Relaxed point defects in Sr2TeSe (R-3m)

Each is one defect in a periodic cell, named by the atoms that it adds and removes. Nearby atoms may have rearranged, and its site needn't be the most stable one. Unless it was free, the lattice is the bulk crystal's, which may come from another functional.

One Se vacancy (Se15Sr32Te16), relaxed in r2SCAN+rVV10:
63
Lattice="9.1149 -5.2625 -7.4711 0 10.5249 -7.4711 18.2297 10.5249 -7.4711" pbc="T T T"
Sr 22.788 13.157 -20.429
Sr 20.52 11.847 -16.93
Sr 25.072 11.841 -16.924
Sr 22.79 15.793 -16.924
Te 15.955 9.211 -14.949
Te 20.505 9.211 -14.949
Te 18.23 13.152 -14.949
Sr 9.115 2.632 -12.958
Sr 13.671 2.632 -12.958
Sr 18.23 2.645 -12.955
Sr 6.837 6.578 -12.958
Sr 11.393 6.578 -12.958
Sr 15.948 6.583 -12.961
Sr 20.511 6.583 -12.961
Sr 9.115 10.524 -12.958
Sr 13.675 10.52 -12.961
Sr 18.23 10.525 -12.962
Sr 11.406 14.465 -12.955
Sr 15.957 14.472 -12.961
Se 6.837 3.947 -11.204
Se 11.393 3.947 -11.204
Se 15.945 3.957 -11.207
Se 20.514 3.957 -11.207
Se 9.115 7.893 -11.204
Se 13.672 7.894 -11.207
Se 18.23 7.894 -11.209
Se 11.399 11.831 -11.207
Se 15.952 11.84 -11.209
Se 20.508 11.84 -11.209
Se 13.684 15.787 -11.207
Sr 11.388 1.316 -9.452
Sr 15.939 1.323 -9.459
Sr 9.115 5.262 -9.451
Sr 13.669 5.268 -9.452
Sr 18.23 5.264 -9.455
Sr 6.833 9.204 -9.452
Sr 11.397 9.204 -9.452
Sr 15.952 9.21 -9.455
Sr 20.508 9.21 -9.455
Sr 9.115 13.142 -9.459
Sr 13.673 13.156 -9.455
Sr 18.23 13.155 -9.455
Te 6.837 -1.316 -7.471
Te 11.393 -1.316 -7.471
Te 4.557 2.631 -7.471
Te 9.115 2.635 -7.464
Te 13.672 2.631 -7.471
Te 2.278 6.579 -7.471
Te 6.84 6.576 -7.464
Te 11.39 6.576 -7.464
Te 15.951 6.579 -7.471
Te 4.556 10.525 -7.471
Te 9.115 10.525 -7.471
Te 13.673 10.525 -7.471
Sr 4.554 -0.005 -5.49
Sr 2.273 3.947 -5.49
Sr 6.824 3.94 -5.483
Se 4.557 -2.631 -3.736
Se 6.83 1.306 -3.736
Se 0 5.262 -3.736
Se 4.546 5.262 -3.736
Sr 4.556 2.631 -1.984
Te 0 0 0
